Relaxed structures from a DFT study of an ordered monolayer of the sulfonic acid C4H10O3S (R-SO3H → RSO3* + ½ H2, R = butyl) on bare Co(0001)

They can include metastable forms, forms that only their symmetry keeps from distorting, and reference structures, such as a clean host or a free molecule. Many lattices were held, and may come from another functional. Learned potentials proposed many of the starting structures, and made any amorphous part.

A slab (4 C, 16 Co, 9 H, 3 O and 1 S atoms, net moment 26.9 μB), relaxed in rev-vdW-DF2 with the first 8 atoms held:
33
Lattice="2.4633 4.2666 0 -4.9267 0 0 0 0 36" pbc="T T F"
Co -2.463 1.422 1
Co 0 1.422 1
Co -1.232 3.555 1
Co 1.232 3.555 1
Co -3.695 0.711 3.001
Co -1.232 0.711 3.001
Co -2.463 2.844 3.001
Co 0 2.844 3.001
Co 0.014 1.415 5.033
Co -1.245 3.547 5.031
Co 1.233 3.571 5.034
Co -2.461 1.422 5.055
Co 0 2.843 6.926
Co -3.674 0.652 6.98
Co -1.188 0.757 6.994
Co -2.524 2.851 6.991
O -3.362 0.306 9.025
O -2.986 2.745 9.078
O -1.067 1.196 9.171
S -2.492 1.413 9.5
C -2.661 1.384 11.279
H -0.141 3.5 11.339
H -3.74 1.541 11.444
H -2.116 2.264 11.658
H -1.084 0.004 11.806
C -2.182 0.081 11.909
H -3.699 0.066 13.448
C -0.134 4.262 13.382
H -0.058 2.09 13.57
H -2.207 0.874 13.929
H 1.436 2.913 14.073
C 0.336 2.987 14.076
H 0.002 2.954 15.125

A slab (4 C, 16 Co, 9 H, 3 O and 1 S atoms, net moment 26.7 μB), relaxed in rev-vdW-DF2 with the first 8 atoms held:
33
Lattice="-4.9267 0 0 0 -4.2666 0 0 0 36" pbc="T T F"
Co -2.463 -2.844 1
Co 0 -2.844 1
Co -3.695 -0.711 1
Co -1.232 -0.711 1
Co -3.695 -3.555 3.001
Co -1.232 -3.555 3.001
Co -2.463 -1.422 3.001
Co 0 -1.422 3.001
Co -2.455 -2.851 5.024
Co -3.711 -0.719 5.022
Co -0.017 -2.829 5.052
Co -1.217 -0.698 5.054
Co -3.699 -3.555 6.92
Co -2.464 -1.426 6.919
Co -1.257 -3.55 7.024
Co -4.902 -1.422 7.043
O -1.514 -3.733 8.985
O -4.743 -1.245 9.031
S -0.788 -0.45 9.867
H -3.881 -3.354 10.412
O -1.712 -1.261 10.633
C -4.712 -3.772 11.006
H -0.445 -2.949 11.322
H -3.63 -1.19 11.812
C -4.229 -0.348 12.183
H -2.562 -3.294 12.565
H -0.174 -0.757 12.723
C -3.378 -3.771 13.137
H -3.993 -2.948 13.541
H -2.15 -1.131 13.916
C -2.793 -0.318 14.291
H -3.59 -0.777 14.9
H -2.186 -3.951 14.957

A slab (4 C, 16 Co, 9 H, 3 O and 1 S atoms, net moment 26.6 μB), relaxed in rev-vdW-DF2 with the first 8 atoms held:
33
Lattice="-4.9267 0 0 0 -4.2666 0 0 0 36" pbc="T T F"
Co -2.463 -2.844 1
Co 0 -2.844 1
Co -3.695 -0.711 1
Co -1.232 -0.711 1
Co -3.695 -3.555 3.001
Co -1.232 -3.555 3.001
Co -2.463 -1.422 3.001
Co 0 -1.422 3.001
Co -4.925 -2.857 5.023
Co -3.682 -0.701 5.029
Co -1.242 -0.702 5.028
Co -2.463 -2.839 5.065
Co -4.924 -1.425 6.9
Co -3.715 -3.56 6.999
Co -1.208 -3.561 6.995
Co -2.461 -1.406 6.989
O -3.704 -3.519 9.099
O -1.212 -3.531 9.077
O -2.449 -1.442 9.053
S -2.452 -2.85 9.485
H -0.805 -1.381 11.246
C -2.441 -2.793 11.267
H -3.288 -2.139 11.524
H -2.667 -3.816 11.613
H -0.348 -3.034 11.682
C -1.125 -2.266 11.83
C -1.26 -1.902 13.311
H -2.028 -1.115 13.419
H -4.476 -0.556 13.391
H -1.641 -2.776 13.873
H -4.119 -2.217 13.925
C -4.882 -1.424 13.939
H -0.099 -1.119 14.988

A slab (4 C, 20 Co, 9 H, 3 O and 1 S atoms, net moment 32.9 μB), relaxed in rev-vdW-DF2 with the first 10 atoms held:
37
Lattice="-6.1583 -2.1333 0 0 -4.2666 0 0 0 36" pbc="T T F"
Co -3.695 -4.978 1
Co -4.927 -2.844 1
Co -2.463 -2.844 1
Co 0 -2.844 1
Co -1.232 -0.711 1
Co -4.927 -5.689 3.001
Co -3.695 -3.555 3.001
Co -1.232 -3.555 3.001
Co -2.463 -1.422 3.001
Co 0 -1.422 3.001
Co -3.676 -4.99 5.019
Co -4.935 -2.858 5.012
Co -2.449 -2.837 5.038
Co -0.009 -2.839 5.029
Co -1.229 -0.713 5.077
Co -4.916 -5.699 6.905
Co -3.695 -3.562 6.911
Co -6.109 -3.567 7
Co -1.23 -3.541 6.985
Co -2.505 -1.43 7.031
O -1.188 -3.566 9.01
O -6.089 -3.508 9.07
O -2.454 -1.359 9.246
S -1.169 -0.682 9.519
H -5.625 -5.382 11.038
H -4.97 -2.736 11.245
C -0.966 -0.521 11.286
H -1.804 -4.155 11.623
C -5.757 -2.052 11.609
H -1.095 -1.53 11.711
H -4.011 -4.559 12.875
C -5.575 -6.059 13.105
H -3.403 -1.947 13.099
C -4.186 -5.504 13.417
H -0.191 -3.218 13.459
H -5.738 -2.729 13.669
H -4.052 -5.312 14.492

A slab (4 C, 20 Co, 9 H, 3 O and 1 S atoms, net moment 33 μB), relaxed in rev-vdW-DF2 with the first 10 atoms held:
37
Lattice="-6.1583 -2.1333 0 0 -4.2666 0 0 0 36" pbc="T T F"
Co -3.695 -4.978 1
Co -4.927 -2.844 1
Co -2.463 -2.844 1
Co 0 -2.844 1
Co -1.232 -0.711 1
Co -4.927 -5.689 3.001
Co -3.695 -3.555 3.001
Co -1.232 -3.555 3.001
Co -2.463 -1.422 3.001
Co 0 -1.422 3.001
Co -4.914 -2.855 5.034
Co 0 -2.851 5.009
Co -1.243 -0.724 5.03
Co -3.676 -4.969 5.062
Co -2.482 -2.836 5.053
Co -4.945 -5.695 6.93
Co -1.213 -3.562 6.923
Co -0.002 -1.429 6.935
Co -3.716 -3.554 7.041
Co -2.44 -1.427 7.041
O -3.94 -3.724 9.016
O -2.256 -1.246 9.014
S -3.179 -4.688 9.886
H -1.485 -3.108 10.23
O -4.051 -5.47 10.733
C -2.069 -3.742 10.916
H -0.482 -0.924 11.142
H -2.736 -3.092 11.505
C -1.178 -4.624 11.786
H -5.996 -5.125 12.223
H -1.796 -1.087 12.337
C -0.379 -3.773 12.778
H -4.808 -2.951 12.923
H -1.083 -3.259 13.458
C -5.533 -2.455 13.59
H -6.029 -3.234 14.19
H -4.968 -1.807 14.279

A slab (4 C, 20 Co, 9 H, 3 O and 1 S atoms, net moment 32.9 μB), relaxed in rev-vdW-DF2 with the first 10 atoms held:
37
Lattice="-6.1583 -2.1333 0 0 -4.2666 0 0 0 36" pbc="T T F"
Co -3.695 -4.978 1
Co -4.927 -2.844 1
Co -2.463 -2.844 1
Co 0 -2.844 1
Co -1.232 -0.711 1
Co -4.927 -5.689 3.001
Co -3.695 -3.555 3.001
Co -1.232 -3.555 3.001
Co -2.463 -1.422 3.001
Co 0 -1.422 3.001
Co -3.679 -4.97 5.042
Co -4.905 -2.856 5.016
Co -0.006 -2.855 5.01
Co -1.239 -0.705 5.032
Co -2.461 -2.847 5.068
Co -4.924 -5.692 6.911
Co -6.146 -3.561 6.905
Co -3.734 -3.556 7.031
Co -1.182 -3.555 6.998
Co -2.461 -1.434 6.984
O -2.41 -1.419 9.006
O -1.15 -3.61 9.067
O -3.673 -3.627 9.259
S -2.386 -4.304 9.522
H -0.665 -1.74 11.023
H -0.014 -0.12 11.245
C -2.17 -4.476 11.287
H -3.004 -5.114 11.626
C -0.799 -0.809 11.603
H -2.3 -3.47 11.72
H -5.208 -4.714 12.851
H -4.599 -3.064 13.104
C -0.615 -1.084 13.097
C -5.384 -3.777 13.405
H -1.389 -1.793 13.445
H -0.776 -4.419 13.67
H -5.258 -3.987 14.479

A slab (4 C, 24 Co, 9 H, 3 O and 1 S atoms, net moment 39.8 μB), relaxed in rev-vdW-DF2 with the first 12 atoms held:
41
Lattice="-1.2317 6.3999 0 -4.9267 0 0 0 0 36" pbc="T T F"
Co -4.927 1.422 1
Co -2.463 1.422 1
Co -3.695 3.555 1
Co -1.232 3.555 1
Co -4.927 5.689 1
Co -2.463 5.689 1
Co -3.695 0.711 3.001
Co -1.232 0.711 3.001
Co -4.927 2.844 3.001
Co -2.463 2.844 3.001
Co -3.695 4.978 3.001
Co -1.232 4.978 3.001
Co -4.926 1.441 5.031
Co -2.461 1.428 5.012
Co -4.923 5.677 5.044
Co -2.458 5.674 5.034
Co -3.708 3.563 5.06
Co -1.217 3.566 5.062
Co -3.684 0.725 6.927
Co -1.244 0.728 6.926
Co -2.466 2.832 6.936
Co -3.674 4.993 7.006
Co -1.236 5.011 7.001
Co -4.935 2.808 7.053
O -3.668 4.958 9.065
O -1.177 5.111 9.054
O -5.009 2.899 9.26
S -4.93 4.351 9.549
H -2.781 6.204 10.857
H -4.076 0.29 10.961
H -2.323 2.136 11.08
C -4.954 4.585 11.319
H -1.006 4.193 11.632
H -4.164 3.937 11.732
C -4.769 6.06 11.691
C -2.076 0.098 11.778
C -1.948 1.606 11.972
H -0.896 1.896 12.114
H -2.822 5.964 12.617
H -5.263 6.227 12.665
H -2.52 1.951 12.853

A slab (4 C, 24 Co, 9 H, 3 O and 1 S atoms, net moment 39.9 μB), relaxed in rev-vdW-DF2 with the first 12 atoms held:
41
Lattice="-1.2317 6.3999 0 -4.9267 0 0 0 0 36" pbc="T T F"
Co -4.927 1.422 1
Co -2.463 1.422 1
Co -3.695 3.555 1
Co -1.232 3.555 1
Co -4.927 5.689 1
Co -2.463 5.689 1
Co -3.695 0.711 3.001
Co -1.232 0.711 3.001
Co -4.927 2.844 3.001
Co -2.463 2.844 3.001
Co -3.695 4.978 3.001
Co -1.232 4.978 3.001
Co -4.91 1.411 5.038
Co -3.68 3.549 5.043
Co -1.239 3.542 5.034
Co -4.92 5.7 5.039
Co -2.461 5.686 5.018
Co -2.477 1.432 5.071
Co -1.23 0.695 6.929
Co -4.926 2.853 6.935
Co -3.695 4.979 6.948
Co -1.229 4.978 6.94
Co -3.705 0.697 7.065
Co -2.447 2.861 7.067
O -3.864 0.845 9.045
O -2.436 2.859 9.06
H -1.197 0.425 9.669
S -3.066 1.788 9.92
C -1.707 0.837 10.559
H -1.03 1.584 11.005
O -3.851 2.337 11.002
H -4.018 5.423 11.088
H -1.616 4.87 11.162
C -3.32 6.143 11.55
C -2.052 5.416 12.019
H -1.304 6.169 12.323
H -2.604 0.197 12.415
H -3.052 3.691 12.9
C -2.308 4.453 13.176
H -1.38 3.932 13.465
H -2.679 4.992 14.063

A slab (4 C, 24 Co, 9 H, 3 O and 1 S atoms, net moment 39.4 μB), relaxed in rev-vdW-DF2 with the first 12 atoms held:
41
Lattice="-7.39 0 0 0 -4.2666 0 0 0 36" pbc="T T F"
Co -4.927 -2.844 1
Co -2.463 -2.844 1
Co 0 -2.844 1
Co -6.158 -0.711 1
Co -3.695 -0.711 1
Co -1.232 -0.711 1
Co -6.158 -3.555 3.001
Co -3.695 -3.555 3.001
Co -1.232 -3.555 3.001
Co -4.927 -1.422 3.001
Co -2.463 -1.422 3.001
Co 0 -1.422 3.001
Co -4.922 -2.85 5.011
Co -0.011 -2.841 5.047
Co -6.168 -0.721 5.022
Co -3.679 -0.721 5.032
Co -2.45 -2.838 5.057
Co -1.233 -0.716 5.076
Co -6.124 -3.562 6.927
Co -3.719 -3.56 6.94
Co -4.918 -1.428 6.936
Co -1.229 -3.569 6.996
Co -7.337 -1.424 7.013
Co -2.509 -1.422 7.047
O -1.185 -3.548 9.021
O -7.315 -1.475 9.078
O -2.447 -1.486 9.228
S -1.167 -2.163 9.529
H -5.702 -1.631 10.828
H -6.919 -3.852 10.973
C -1.011 -2.32 11.298
H -4.328 -3.631 11.375
H -1.903 -2.891 11.591
C -7.103 -3.036 11.692
H -1.091 -1.304 11.717
C -5.868 -2.141 11.79
C -4.612 -2.921 12.171
H -3.772 -2.228 12.327
H -6.053 -1.356 12.544
H -7.277 -3.513 12.674
H -4.755 -3.49 13.106
